Relaxed point defects in Sr2TiO4 (I4/mmm)

Each is one defect in a periodic cell, named by the atoms that it adds and removes. Nearby atoms may have rearranged, and its site needn't be the most stable one. Unless it was free, the lattice is the bulk crystal's, which may come from another functional.

One O vacancy (O35Sr18Ti9, charge +2), loosely relaxed in r2SCAN:
62
Lattice="-5.8327 -5.8327 -6.2931 -5.8327 5.8327 -6.2931 5.8327 -5.8327 -6.2931" pbc="T T T"
O -7.73 -3.933 -14.605
O -3.928 -3.933 -14.604
Sr -1.979 -9.674 -14.433
Sr -1.954 -5.837 -14.433
Sr -5.829 -1.974 -14.431
Sr -1.979 -1.995 -14.432
Sr -5.829 -5.835 -14.327
Ti -3.891 -7.772 -12.593
O -1.949 -7.778 -12.61
Ti 0.004 -7.768 -12.578
O -3.903 -5.836 -12.585
O -5.83 -3.906 -12.585
Ti -3.892 -3.899 -12.594
O -1.949 -3.895 -12.611
Ti 0.004 -3.899 -12.578
O -7.776 -1.955 -12.611
O -3.883 -1.955 -12.609
Ti -7.771 -0.002 -12.586
Ti -3.89 -0.003 -12.584
O 0.003 -9.783 -12.435
O 0.003 -1.889 -12.436
O -9.794 -0.004 -12.372
O -1.865 -0.005 -12.37
Sr -2.042 -9.622 -10.773
Sr -2.042 -2.051 -10.772
Sr -1.952 -5.835 -10.746
Sr -5.831 -1.944 -10.749
O -3.871 -7.792 -10.609
O 0.004 -7.728 -10.61
O -3.871 -3.88 -10.61
O 0.003 -3.944 -10.61
O -7.707 -0.003 -10.61
O -3.953 -0.006 -10.609
O -5.829 -2.061 -8.256
O -1.897 -1.905 -8.311
O 1.903 -1.905 -8.311
O -5.83 2.054 -8.256
O -2.084 -5.836 -8.248
O 2.091 -5.836 -8.247
Sr 0.003 -3.864 -8.137
Sr -3.848 -3.842 -8.139
Sr -3.871 -0.003 -8.14
Sr -3.849 3.837 -8.139
O 0.003 -5.836 -6.372
O -5.83 -0.003 -6.355
O -1.944 -3.885 -6.317
O 1.951 -3.885 -6.316
O -3.877 -1.945 -6.317
Ti -1.934 -1.939 -6.301
O 0.004 -1.935 -6.292
O -1.923 -0.004 -6.292
O -3.877 1.937 -6.318
Ti -1.934 1.934 -6.302
Sr 0.004 -3.895 -4.456
Sr -3.785 -3.788 -4.48
Sr -3.874 -0.003 -4.453
Sr 0.004 -0.004 -4.484
Sr -3.782 3.782 -4.481
O -1.954 -1.96 -4.317
O -1.954 1.951 -4.317
O 0.001 -0.001 -2.021
Ti 0.002 -0.002 -0.222

One Sr vacancy (O36Sr17Ti9, charge -2), loosely relaxed in r2SCAN:
62
Lattice="-5.8327 -5.8327 -6.2931 -5.8327 5.8327 -6.2931 5.8327 -5.8327 -6.2931" pbc="T T T"
O -3.72 -7.934 -14.567
O -3.722 -3.733 -14.565
Sr -1.942 -5.835 -14.417
Sr -9.738 -1.919 -14.426
Sr -5.832 -1.932 -14.415
Sr -1.925 -1.918 -14.428
Ti -3.911 -3.916 -12.679
Ti -0.001 -7.785 -12.572
O -3.836 -5.833 -12.635
Ti 0 -3.888 -12.573
O -5.832 -3.815 -12.615
Ti -7.783 -0.003 -12.559
Ti -3.88 -0.004 -12.559
Ti 0.001 -0.003 -12.552
O -1.93 -7.787 -12.533
O 0.002 -5.833 -12.541
O -1.93 -3.878 -12.532
O -7.78 -1.929 -12.546
O -3.883 -1.928 -12.547
O -5.832 0 -12.535
Sr -1.989 -5.835 -10.758
Sr -5.831 -2.004 -10.759
Sr -1.934 -9.723 -10.719
Sr -1.933 -1.949 -10.717
O 0 0 -10.696
O 0.002 -7.815 -10.565
O -3.916 -7.746 -10.605
O -3.912 -3.921 -10.605
O 0.003 -3.854 -10.565
O -7.82 -0.003 -10.57
O -3.841 0 -10.57
O -1.902 -5.833 -8.28
O 1.902 -5.831 -8.28
O -2.112 -2.103 -8.272
O -5.832 -1.899 -8.275
O -5.832 1.901 -8.275
O -2.108 2.098 -8.272
Sr -3.911 -3.918 -8.136
Sr -0.001 -3.906 -8.121
Sr 3.912 -3.922 -8.133
Sr -3.891 -0.005 -8.127
Ti -1.923 -1.923 -6.386
Ti 1.922 -1.924 -6.387
Ti -1.923 1.917 -6.386
O -3.883 -5.833 -6.332
O 3.884 -5.834 -6.331
O -5.832 -3.884 -6.323
O -1.95 -3.905 -6.253
O 1.95 -3.904 -6.255
O 0 -2.017 -6.322
O -1.998 -0.001 -6.342
O -5.833 3.882 -6.324
O -3.901 -1.955 -6.238
O -3.901 1.954 -6.238
Sr 0.002 -3.837 -4.468
Sr -3.842 -0.004 -4.462
Sr -0.002 0.002 -4.547
Sr -3.899 -3.891 -4.424
Sr -3.901 3.888 -4.428
O -1.913 -1.916 -4.312
O -1.919 1.914 -4.31
O 0.002 -0.005 -2.046

One Ti vacancy (O36Sr18Ti8, charge -3, atomic moments summing to 0.8 μB), loosely relaxed in r2SCAN:
62
Lattice="-5.8327 -5.8327 -6.2931 -5.8327 5.8327 -6.2931 5.8327 -5.8327 -6.2931" pbc="T T T"
O -7.76 -3.903 -14.573
O -3.905 -3.901 -14.573
Sr -1.94 -5.833 -14.405
Sr -5.832 -1.941 -14.41
Sr -9.841 -1.823 -14.372
Sr -1.825 -1.822 -14.372
O -1.954 -7.752 -12.586
O -3.878 -5.833 -12.586
Ti -7.799 -3.864 -12.587
O -5.833 -3.883 -12.586
Ti -3.866 -3.864 -12.586
O -1.954 -3.914 -12.586
O -7.763 -1.954 -12.588
O -3.902 -1.954 -12.586
Sr -1.941 -5.832 -10.767
Sr -5.834 -1.941 -10.762
Sr -9.836 -1.828 -10.8
Sr -1.827 -1.827 -10.8
O 0 -7.766 -10.568
O -7.759 -3.902 -10.599
O -3.907 -3.904 -10.599
O 0.001 -3.901 -10.568
O -7.762 -0.002 -10.568
O -3.903 0 -10.569
O 0 0.001 -10.298
O -1.93 -5.832 -8.31
O 1.929 -5.833 -8.311
O -5.833 -1.935 -8.311
O -1.927 -1.931 -8.28
O 1.927 -1.931 -8.28
O -5.833 1.935 -8.311
Sr -4.009 -4.01 -8.079
Sr 4.008 -4.011 -8.079
Sr 0 -3.893 -8.117
Sr -3.893 -0.002 -8.112
Sr 0 -0.001 -8
O -3.796 -5.833 -6.292
Ti -1.977 -5.833 -6.294
O 0 -5.833 -6.293
Ti 1.976 -5.833 -6.293
O 3.796 -5.833 -6.293
O -1.931 -3.879 -6.293
O 1.931 -3.879 -6.293
O -5.833 -3.797 -6.293
Ti -5.832 -1.978 -6.292
Ti -1.966 -1.969 -6.293
O 0 -1.95 -6.293
Ti 1.966 -1.97 -6.293
O -3.879 -1.919 -6.293
O -5.833 0 -6.293
O -1.954 0 -6.293
O -3.879 1.918 -6.294
Ti -5.833 1.977 -6.294
O -5.832 3.796 -6.292
Sr 0 -0.001 -4.585
Sr -4.004 -4.007 -4.507
Sr 4.004 -4.006 -4.507
Sr -0.001 -3.893 -4.469
Sr -3.892 0 -4.474
O -1.925 -1.931 -4.306
O 1.926 -1.93 -4.306
O 0.001 -0.001 -2.294

One interstitial O atom (O37Sr18Ti9, charge -1, atomic moments summing to 0.9 μB), loosely relaxed in r2SCAN:
64
Lattice="-5.8327 -5.8327 -6.2931 -5.8327 5.8327 -6.2931 5.8327 -5.8327 -6.2931" pbc="T T T"
O -5.812 -5.833 -16.912
O -3.873 -7.759 -14.594
O -7.777 -3.886 -14.633
O -3.822 -3.881 -14.606
Sr -5.821 -5.799 -14.45
Sr -1.947 -5.788 -14.424
Sr -5.824 -1.958 -14.442
Sr -1.94 -1.974 -14.428
O -5.857 -3.885 -12.742
O -0.026 -9.721 -12.594
O -1.944 -7.789 -12.622
O -3.895 -5.833 -12.592
Ti -7.777 -3.884 -12.624
Ti -3.914 -3.889 -12.562
O -7.777 -1.94 -12.56
O -3.882 -1.94 -12.611
Ti -3.88 -0.013 -12.587
O -1.944 -0.003 -12.584
Ti -0.007 -0.013 -12.586
O -1.944 -3.9 -12.476
Sr -1.947 -5.939 -10.776
Sr -9.682 -1.932 -10.776
Sr -5.872 -1.934 -10.778
O -4.221 -3.83 -10.692
O 0.334 -3.834 -10.692
Sr -1.944 -2.027 -10.695
O 0.018 -7.783 -10.621
O -7.776 -3.85 -10.613
O -7.775 0.04 -10.632
O -3.909 -0.001 -10.619
O -1.944 -4.119 -9.314
O -1.942 -6.106 -8.283
O 1.969 -5.835 -8.303
O -5.847 -1.925 -8.301
O -1.945 -1.635 -8.257
O -5.897 1.949 -8.313
Sr -3.986 -3.908 -8.177
Sr 0.097 -3.906 -8.176
Sr -3.895 0.035 -8.153
Sr -3.9 3.878 -8.152
Sr 3.889 -3.898 -8.147
O -1.944 -3.881 -6.394
Ti -1.944 -1.927 -6.37
O -3.863 1.95 -6.449
O -3.89 -5.815 -6.323
Ti -1.944 -5.825 -6.304
O 0.002 -5.814 -6.321
O 1.971 -3.888 -6.301
O -3.891 -1.955 -6.329
O 0.003 -1.954 -6.331
Ti -5.832 -1.947 -6.321
Ti 1.944 -1.947 -6.321
O -5.827 0 -6.3
Ti -5.807 1.944 -6.269
O -5.838 3.893 -6.315
O -1.943 0.033 -6.223
Sr -3.879 -3.867 -4.492
Sr -0.009 -3.86 -4.492
Sr 3.889 -3.894 -4.484
Sr -3.85 -0.005 -4.486
Sr -0.035 -0.008 -4.482
O -1.945 -1.962 -4.33
O 1.929 -1.954 -4.329
O -0.026 -0.001 -2.009

One interstitial Sr atom (O36Sr19Ti9, charge +2), loosely relaxed in r2SCAN:
64
Lattice="-5.8327 -5.8327 -6.2931 -5.8327 5.8327 -6.2931 5.8327 -5.8327 -6.2931" pbc="T T T"
O -5.827 -5.791 -16.92
O -3.848 -7.77 -14.591
Sr -1.943 -5.855 -14.479
O -3.729 -3.89 -14.504
Sr -1.945 -1.924 -14.479
Sr -5.831 -5.818 -14.431
Sr -5.83 -1.962 -14.432
O -0.033 -9.721 -12.584
O -1.944 -7.839 -12.641
O -3.857 -5.841 -12.571
O -0.03 -5.841 -12.571
O -5.812 -3.889 -12.634
Ti -3.862 -3.89 -12.571
Ti -0.025 -3.89 -12.572
O -7.777 -1.93 -12.597
O -3.857 -1.938 -12.572
O -0.03 -1.937 -12.573
O -1.943 -3.889 -12.18
Sr -1.944 -6.267 -10.878
Sr -1.943 -1.516 -10.875
Sr -9.7 -1.955 -10.786
Sr -5.855 -1.954 -10.785
O -7.777 0.133 -10.71
O 0.009 -7.821 -10.627
O -3.896 0.039 -10.628
O -4.098 -3.886 -10.513
O 0.21 -3.887 -10.513
Sr -1.944 -3.888 -9.498
O -1.945 -6.008 -8.412
O -1.943 -1.77 -8.411
O 1.983 -5.84 -8.3
O -5.87 -1.936 -8.298
O -1.943 1.943 -8.297
Sr 3.891 -3.89 -8.158
O -5.992 1.945 -8.212
Sr -4.288 -3.89 -8.051
Sr 0.399 -3.888 -8.052
Sr -3.888 0.015 -8.139
Sr -3.887 3.87 -8.14
O -1.943 -3.889 -6.648
O -3.895 -5.811 -6.364
Ti -1.944 -5.819 -6.362
O 0.007 -5.812 -6.365
O -3.895 -1.969 -6.364
Ti -1.944 -1.959 -6.364
O 0.008 -1.969 -6.363
Ti -5.821 -5.842 -6.316
Ti 1.933 -5.842 -6.316
O 3.889 -5.774 -6.346
O 1.977 -3.89 -6.293
Ti -5.821 -1.936 -6.316
Ti 1.934 -1.936 -6.314
O -1.944 -0.016 -6.303
O -3.908 1.944 -6.342
Ti -1.943 1.943 -6.323
Sr -3.887 -3.891 -4.462
Sr 0 -3.891 -4.463
Sr 3.886 -3.888 -4.486
Sr -3.867 0.01 -4.496
Sr -0.021 0.01 -4.496
O -1.944 -2.079 -4.416
O 1.935 -1.988 -4.333
O -1.945 1.944 -4.343
O -0.037 -0.009 -2.006

One interstitial Ti atom (O36Sr18Ti10, charge +4), loosely relaxed in r2SCAN:
64
Lattice="-5.8327 -5.8327 -6.2931 -5.8327 5.8327 -6.2931 5.8327 -5.8327 -6.2931" pbc="T T T"
O -3.969 -3.89 -14.603
Sr -1.945 -5.944 -14.453
Sr -1.944 -1.835 -14.45
Sr -9.72 -1.916 -14.417
Sr -5.833 -1.915 -14.419
Ti -3.864 -3.889 -12.775
O -1.944 -3.891 -12.726
O -7.777 -1.898 -12.679
O -1.944 -7.813 -12.643
Ti 0.005 -7.772 -12.578
O -3.88 -5.82 -12.593
O -3.88 -1.96 -12.592
Ti -3.892 -0.005 -12.577
Ti 0.004 -0.007 -12.577
O -0.033 -9.722 -12.523
O -5.785 -3.89 -12.482
Ti -7.776 0.027 -12.415
Sr -1.941 -6.118 -10.96
Sr -1.941 -1.661 -10.953
Sr -5.824 -5.813 -10.758
Sr -5.826 -1.966 -10.758
O -3.874 -7.756 -10.615
O -0.015 -7.762 -10.615
O -7.776 -0.085 -10.582
O -3.88 -0.024 -10.615
O -0.009 -0.019 -10.616
O -3.486 -3.892 -10.414
O -0.399 -3.891 -10.417
Ti -1.941 -3.882 -9.427
O -1.943 -5.44 -8.457
O -1.943 -2.333 -8.455
O -5.822 -5.815 -8.273
O 1.934 -5.815 -8.273
O -5.825 -1.962 -8.273
O 1.936 -1.963 -8.273
O -5.752 1.942 -8.307
O -1.944 1.942 -8.245
Sr 3.889 -3.889 -8.145
Sr -3.886 -0.035 -8.125
Sr -0.003 -0.035 -8.128
Sr -4.198 -3.884 -7.942
Sr 0.31 -3.884 -7.944
Ti -5.859 1.943 -6.477
O 3.889 -5.799 -6.351
O -1.944 -0.046 -6.383
O -3.874 -5.82 -6.316
O -0.014 -5.822 -6.315
O -3.874 -1.957 -6.312
O -0.014 -1.956 -6.312
Ti 1.939 -1.94 -6.285
O -5.841 0.013 -6.301
Ti -1.945 1.944 -6.308
O -5.841 3.872 -6.301
O 1.977 -3.89 -6.231
O -3.935 1.943 -6.188
O -1.944 -3.889 -6.122
Ti -1.944 -1.972 -6.121
Sr -3.901 0.017 -4.466
Sr -3.898 3.87 -4.465
Sr -3.973 -3.89 -4.434
Sr 0.089 -3.889 -4.437
Sr 3.885 -3.894 -4.442
O -1.944 -1.861 -4.288
O -1.945 1.943 -4.337

O in place of one Sr atom (O37Sr17Ti9, charge +2), loosely relaxed in r2SCAN:
63
Lattice="-5.8327 -5.8327 -6.2931 -5.8327 5.8327 -6.2931 5.8327 -5.8327 -6.2931" pbc="T T T"
O -6.084 -5.394 -16.172
O -3.765 -7.898 -14.596
O -3.742 -3.744 -14.537
Sr -1.966 -9.692 -14.412
Sr -1.938 -5.804 -14.431
Sr -5.758 -1.983 -14.399
Sr -1.947 -1.982 -14.414
Ti -3.924 -7.732 -12.741
O -7.775 -2.01 -12.722
O -0.004 -9.768 -12.558
O -1.928 -7.777 -12.605
O -3.831 -5.837 -12.616
Ti -3.912 -3.93 -12.635
Ti -7.77 -0.025 -12.598
O -1.899 -3.875 -12.535
O -5.821 -3.844 -12.523
O -3.86 -1.937 -12.546
O 0.014 -1.886 -12.478
O -1.883 0.001 -12.5
O -9.789 -0.008 -12.432
Sr -2.019 -9.625 -10.904
Sr -5.742 -5.91 -10.865
Sr -1.972 -5.852 -10.767
Sr -5.775 -1.918 -10.751
Sr -9.7 -1.955 -10.742
Sr -1.977 -1.949 -10.735
O -3.865 -7.786 -10.588
O 0 -7.761 -10.592
O -3.844 -3.893 -10.602
O 0.111 -3.899 -10.61
O -7.809 -3.848 -10.572
O -7.748 -0.09 -10.618
O -3.887 -0.002 -10.589
O -0.824 0.456 -8.629
O -5.801 -5.861 -8.359
O -1.665 1.625 -8.442
O 2.019 -5.881 -8.26
O -2.04 -5.825 -8.26
O -5.782 -1.975 -8.265
O -5.849 2.014 -8.261
O -2.081 -2.078 -8.245
Sr -3.859 -3.878 -8.13
Sr -0.013 -3.882 -8.13
Sr -3.865 -0.067 -8.105
Sr -3.915 3.893 -8.127
Ti -5.829 -5.828 -6.549
O -3.817 1.951 -6.436
O 0.001 -5.861 -6.329
Ti 1.947 -5.823 -6.296
O -1.944 -3.932 -6.276
O 1.941 -3.906 -6.321
O 0.006 -2.018 -6.295
Ti -5.834 -1.938 -6.299
Ti -1.903 -1.927 -6.312
O -5.801 0.003 -6.317
Ti -5.813 1.938 -6.277
O -3.888 -1.988 -6.245
O -1.982 -0.019 -6.195
Ti -1.904 1.892 -6.11
Sr 0.023 -3.879 -4.468
Sr -3.874 -3.859 -4.427
Sr -3.912 -0.061 -4.445
O -1.941 -2.01 -4.304

O in place of one Sr atom (O37Sr17Ti9, charge -2), loosely relaxed in r2SCAN:
63
Lattice="-5.8327 -5.8327 -6.2931 -5.8327 5.8327 -6.2931 5.8327 -5.8327 -6.2931" pbc="T T T"
O -5.92 -5.083 -15.999
O -3.711 -7.94 -14.543
O -3.661 -3.706 -14.514
Sr -1.942 -5.846 -14.397
Sr -5.834 -1.96 -14.4
Sr -9.728 -1.935 -14.406
Sr -1.941 -1.94 -14.405
Ti -3.904 -3.919 -12.656
O -3.829 -5.835 -12.619
O 0.001 -5.843 -12.574
O -5.831 -3.827 -12.597
O -1.936 0.004 -12.562
O -0.003 -9.766 -12.496
O -1.931 -7.802 -12.508
Ti -0.001 -7.785 -12.506
O -1.923 -3.882 -12.484
Ti 0.005 -3.903 -12.547
O -7.776 -1.933 -12.512
O -3.885 -1.933 -12.507
Ti -7.784 -0.008 -12.535
O -5.831 -0.012 -12.524
Ti -3.89 -0.009 -12.528
Sr -1.994 -5.84 -10.729
Sr -5.832 -2.014 -10.731
Sr -1.941 -1.957 -10.692
O 0.065 -0.375 -10.665
O -0.003 -7.717 -10.55
O -3.925 -3.934 -10.572
O 0.004 -3.893 -10.551
O -7.825 -0.004 -10.549
O -3.863 0.003 -10.543
O -1.897 -5.844 -8.257
O -5.836 1.913 -8.259
O 1.927 -5.847 -8.246
O -2.124 -2.111 -8.246
O -5.828 -1.978 -8.237
O -2.166 2.142 -8.219
Sr -3.892 -3.89 -8.102
Sr -0.001 -3.911 -8.098
Sr 3.889 -3.894 -8.098
Sr -3.882 -0.014 -8.103
Ti -1.923 -1.931 -6.355
Ti 1.915 -1.921 -6.369
Ti -1.921 1.91 -6.37
O -3.886 -5.824 -6.327
O 0 -2.008 -6.308
O -2.003 -0.005 -6.323
O -5.824 3.884 -6.323
O -1.93 -3.907 -6.234
O 1.931 -3.905 -6.237
O -3.904 -1.978 -6.205
O -3.904 1.941 -6.2
Sr 0 -0.001 -4.547
Sr -3.922 -3.931 -4.359
Sr 3.85 -3.866 -4.378
Sr -0.008 -3.841 -4.445
Sr -3.837 -0.012 -4.433
Sr -3.847 3.83 -4.406
O -1.898 -1.903 -4.289
O 1.898 -1.906 -4.287
O -1.906 1.9 -4.274
O -0.015 0.005 -2.003
Ti -0.002 -0.015 -0.096

O in place of one Sr atom (O37Sr17Ti9, charge -4), loosely relaxed in r2SCAN:
63
Lattice="-5.8327 -5.8327 -6.2931 -5.8327 5.8327 -6.2931 5.8327 -5.8327 -6.2931" pbc="T T T"
Ti -5.77 -5.817 -18.746
O -5.627 -5.637 -16.936
O -3.604 -7.897 -14.53
O -3.688 -3.735 -14.477
O -7.877 -3.537 -14.538
Sr -1.972 -5.785 -14.38
Sr -5.776 -1.956 -14.4
Sr -1.914 -1.9 -14.261
Ti -7.753 -3.889 -12.666
O -3.81 -5.838 -12.595
Ti -3.927 -3.924 -12.587
O -5.814 -3.783 -12.609
O -9.697 -0.075 -12.641
O -5.815 -0.072 -12.611
Ti -7.75 0.019 -12.551
O 0.001 -5.822 -12.54
Ti -3.88 0.005 -12.46
O -1.889 -7.812 -12.4
O -1.913 -3.894 -12.383
Ti 0.009 -3.873 -12.435
O -7.769 -1.943 -12.394
O -3.839 -1.919 -12.433
O -0.021 -1.923 -12.412
O -1.925 0.072 -12.424
Sr -1.988 -5.848 -10.715
Sr -5.882 -1.987 -10.727
Sr -9.632 -1.939 -10.676
Sr -1.819 -9.814 -10.596
O 0.239 -7.794 -10.605
O -4.015 -3.969 -10.577
Sr -1.947 -1.908 -10.625
O -4.052 0.09 -10.567
O 0.192 -3.963 -10.546
O -7.75 -3.892 -10.515
O -7.787 0.014 -10.511
O -1.867 -2.992 -8.56
O -1.913 -0.546 -8.637
O -1.904 -6.016 -8.277
O -5.977 -1.858 -8.274
O 2.013 -5.854 -8.222
Sr -4.118 0.225 -8.156
O -5.899 2.017 -8.221
Sr -3.928 -4.059 -8.131
Sr 0.153 -4.076 -8.113
Sr 3.925 -3.951 -8.076
Sr -3.937 3.925 -8.102
Ti -1.844 -1.666 -7.239
O -3.762 -1.87 -6.647
O -0.034 -1.956 -6.532
Ti 1.908 -1.929 -6.367
O -5.746 -3.843 -6.344
Ti -5.789 -1.937 -6.332
O -3.894 2.01 -6.295
O -1.944 -3.989 -6.205
O 1.924 -3.876 -6.237
O -1.967 0.095 -6.187
Sr -0.148 -3.682 -4.487
Sr -3.702 -0.118 -4.461
Sr -0.118 -0.08 -4.526
Sr -3.717 -3.75 -4.428
O 1.797 -1.887 -4.314
O -1.917 -1.923 -4.009
O -0.029 -0.022 -1.957

O in place of one Sr atom (O37Sr17Ti9, charge +1, atomic moments summing to 0.9 μB), loosely relaxed in r2SCAN:
63
Lattice="-5.8327 -5.8327 -6.2931 -5.8327 5.8327 -6.2931 5.8327 -5.8327 -6.2931" pbc="T T T"
O -6.073 -5.434 -16.121
O -7.43 -4.225 -14.745
O -3.744 -3.749 -14.549
Sr -1.971 -9.688 -14.41
Sr -1.943 -5.811 -14.435
Sr -1.968 -1.993 -14.427
Sr -5.753 -1.948 -14.397
Ti -3.929 -7.731 -12.751
O -7.775 -2.014 -12.717
O -1.934 -7.777 -12.612
O -3.832 -5.841 -12.622
Ti -3.913 -3.923 -12.644
Ti -0.001 -3.9 -12.571
Ti -7.766 0.001 -12.582
O -5.83 -0.024 -12.61
Ti -3.885 -0.001 -12.579
O -0.007 -9.771 -12.543
O -1.9 -3.888 -12.538
O -5.827 -3.833 -12.532
O -3.87 -1.933 -12.545
O 0.011 -1.882 -12.478
O -1.878 0 -12.481
O -9.797 -0.005 -12.426
Sr -2.046 -9.606 -10.915
Sr -1.982 -5.864 -10.755
Sr -9.688 -1.969 -10.756
Sr -2.015 -2.001 -10.747
Sr -5.773 -1.919 -10.742
O -3.871 -7.785 -10.58
O -0.025 -7.771 -10.583
O -3.867 -3.922 -10.604
O 0.136 -3.9 -10.61
O -7.753 -0.124 -10.609
O -3.887 0.026 -10.578
O -0.761 0.474 -8.607
O 2.024 -5.866 -8.259
O -2.045 -5.833 -8.252
O -2.08 -2.081 -8.263
O 2.068 -2.071 -8.317
O -5.798 -1.989 -8.265
O -5.839 2.017 -8.258
Sr -3.848 -3.856 -8.135
Sr -0.011 -3.884 -8.134
Sr -3.9 -0.067 -8.106
Sr -3.911 3.897 -8.123
Ti -5.834 -5.826 -6.552
O -3.813 1.944 -6.442
O -1.943 -3.932 -6.256
O 1.943 -3.903 -6.33
O 0.009 -2.025 -6.303
Ti -5.827 -1.937 -6.288
Ti -1.908 -1.921 -6.349
O -5.807 0 -6.312
O -3.896 -1.97 -6.247
O -1.988 -0.009 -6.222
Ti -1.905 1.898 -6.106
Sr 0.08 -0.08 -4.584
Sr 0.031 -3.862 -4.462
Sr -3.836 -3.818 -4.444
Sr -3.903 -0.068 -4.44
O -1.917 -1.97 -4.31
O -1.971 1.969 -4.273
O 0.029 -0.029 -2.065

O in place of one Sr atom (O37Sr17Ti9, charge -1, atomic moments summing to 0.9 μB), loosely relaxed in r2SCAN:
63
Lattice="-5.8327 -5.8327 -6.2931 -5.8327 5.8327 -6.2931 5.8327 -5.8327 -6.2931" pbc="T T T"
O -5.856 -5.181 -15.785
O -3.728 -7.931 -14.559
O -3.706 -3.731 -14.553
Sr -1.948 -5.836 -14.398
Sr -5.835 -1.969 -14.401
Sr -1.949 -1.952 -14.396
Ti -3.916 -3.927 -12.67
O -3.843 -5.837 -12.622
O -5.833 -3.833 -12.603
O -5.833 -0.009 -12.567
O -0.001 -9.77 -12.458
O -1.935 -7.796 -12.524
Ti -0.001 -7.773 -12.532
O -1.933 -3.889 -12.52
Ti 0 -3.901 -12.547
O -7.778 -1.938 -12.537
O -3.887 -1.938 -12.538
O 0 -1.92 -12.54
O -9.757 -0.004 -12.489
Ti -7.777 -0.009 -12.543
Ti -3.892 -0.008 -12.541
O -1.907 -0.004 -12.479
Sr -2.01 -9.649 -10.718
Sr -1.999 -5.843 -10.742
Sr -5.829 -2.003 -10.743
Sr -2.006 -2.03 -10.723
O 0.001 -7.73 -10.557
O -3.913 -3.923 -10.582
O -0.002 -3.909 -10.558
O -7.78 -0.006 -10.557
O -3.887 -0.004 -10.555
O 0.027 -0.317 -10.438
O -5.837 -5.817 -8.281
O -2.104 -2.099 -8.267
O -2.132 2.099 -8.258
O -1.981 -5.837 -8.245
O 1.982 -5.839 -8.244
O -5.835 -2.002 -8.239
O -5.833 1.96 -8.25
Sr -3.887 -3.886 -8.1
Sr 0 -3.893 -8.101
Sr 3.885 -3.89 -8.099
Sr -3.886 -0.008 -8.105
Sr -3.884 3.881 -8.102
Ti -1.914 -1.918 -6.382
Ti 1.911 -1.916 -6.383
Ti -1.916 1.903 -6.379
O -0.001 -2.012 -6.305
O -5.833 -0.007 -6.296
O -1.991 -0.006 -6.329
O -1.946 -3.907 -6.249
O 1.945 -3.907 -6.249
O -3.899 -1.964 -6.23
O -3.902 1.943 -6.226
Sr -0.003 -0.002 -4.571
Sr -0.002 -3.846 -4.456
Sr -3.829 -3.826 -4.426
Sr -3.833 -0.01 -4.448
Sr -3.821 3.798 -4.43
O -1.914 -1.921 -4.288
O 1.911 -1.918 -4.286
O -1.918 1.911 -4.287
Ti -0.002 -0.003 -0.136

O in place of one Sr atom (O37Sr17Ti9, charge -3, atomic moments summing to 0.9 μB), loosely relaxed in r2SCAN:
63
Lattice="-5.8327 -5.8327 -6.2931 -5.8327 5.8327 -6.2931 5.8327 -5.8327 -6.2931" pbc="T T T"
Ti -5.796 -5.817 -18.778
O -5.722 -5.73 -16.957
O -3.654 -7.914 -14.537
O -3.69 -3.724 -14.522
O -7.908 -3.649 -14.544
Sr -1.953 -5.793 -14.396
Sr -9.74 -1.901 -14.395
Sr -5.811 -1.934 -14.398
Sr -1.901 -1.895 -14.356
Ti -3.903 -7.75 -12.658
Ti -7.748 -3.897 -12.653
O -3.82 -5.83 -12.616
Ti -3.919 -3.913 -12.632
O -5.821 -3.788 -12.614
O -5.81 -0.007 -12.558
O -1.897 -7.777 -12.458
O 0.01 -5.817 -12.534
Ti 0.009 -3.867 -12.484
O -7.768 -1.912 -12.486
O -3.86 -1.917 -12.488
O 0.004 -1.923 -12.509
Ti -3.868 0.004 -12.484
O -1.925 0.037 -12.513
O -1.917 -3.873 -12.445
Sr -1.879 -9.736 -10.669
Sr -1.993 -5.822 -10.724
Sr -5.864 -1.977 -10.744
Sr -9.656 -1.926 -10.694
Sr -1.92 -1.911 -10.675
O 0.157 -7.793 -10.584
O -3.936 -7.727 -10.591
O -3.978 -3.951 -10.602
O 0.11 -3.889 -10.556
O -7.74 -3.848 -10.55
O -3.916 0.046 -10.554
O -7.791 0.021 -10.543
O -1.936 -2.851 -8.454
O -1.816 -0.83 -8.396
O -1.881 -5.924 -8.27
O -5.885 -1.874 -8.273
O 1.98 -5.844 -8.247
Sr -4.001 -4.008 -8.153
O -5.862 1.976 -8.244
Sr 0.142 -4.013 -8.121
Sr 3.921 -3.933 -8.099
Sr -4.027 0.16 -8.124
Ti -1.877 -1.85 -6.779
O 0.005 -2.004 -6.373
O -3.816 -1.913 -6.446
O -3.864 -5.837 -6.343
Ti -1.928 -5.79 -6.267
O -5.801 -3.851 -6.323
Ti -5.816 -1.932 -6.298
O -3.889 1.996 -6.262
O -1.929 -3.902 -6.219
O 1.969 -3.884 -6.23
O -1.982 0.063 -6.183
Sr -0.079 -3.742 -4.466
Sr -3.762 -0.062 -4.457
Sr -0.062 -0.052 -4.537
Sr -3.78 -3.792 -4.44
O -1.924 -1.917 -4.182
O -0.016 -0.006 -2.01
